Relaxed point defects in Mg5Zr2Sc10Te21Se3 (P3m1)

Each is one defect in a periodic cell, named by the atoms that it adds and removes. Nearby atoms may have rearranged, and its site needn't be the most stable one. Unless it was free, the lattice is the bulk crystal's, which may come from another functional.

One interstitial Cu atom (CuMg5Sc10Se3Te21Zr2, net moment 0.8 μB), relaxed in r2SCAN+rVV10 with the lattice free:
42
Lattice="4.207 7.2868 0 4.207 -7.2868 0 0 14.5735 -20.5177" pbc="T T T"
Te 4.209 17.003 -19.08
Te 4.209 9.71 -18.843
Te 2.101 13.362 -18.843
Te 6.317 13.362 -18.843
Cu 4.209 7.287 -17.876
Zr 4.209 12.145 -17.324
Mg 4.209 17.003 -16.36
Te 2.23 11.002 -15.428
Te 6.188 11.002 -15.428
Te 4.209 14.43 -15.428
Te 4.209 7.287 -15.316
Sc 4.209 9.752 -13.705
Sc 2.137 13.341 -13.705
Sc 6.281 13.341 -13.705
Se 4.209 12.145 -12.312
Te 4.209 4.979 -12.031
Te 2.21 8.441 -12.031
Te 6.208 8.441 -12.031
Mg 4.209 2.429 -11.054
Sc 4.209 7.287 -10.254
Mg 4.209 12.145 -9.751
Te 2.172 6.111 -8.516
Te 6.246 6.111 -8.516
Te 4.209 9.639 -8.516
Te 4.209 2.429 -8.313
Sc 4.209 4.923 -6.801
Sc 2.162 8.469 -6.801
Sc 6.256 8.469 -6.801
Se 4.209 7.287 -5.44
Te 4.209 0.089 -5.121
Te 2.182 3.599 -5.121
Te 6.236 3.599 -5.121
Mg 4.209 -2.429 -3.974
Zr 4.209 2.429 -3.341
Mg 4.209 7.287 -2.899
Te 2.152 1.242 -1.678
Te 6.265 1.242 -1.678
Te 4.209 4.804 -1.678
Se 4.209 -2.429 -1.434
Sc 2.194 -3.592 -0.023
Sc 6.224 -3.592 -0.023
Sc 4.209 -0.102 -0.023
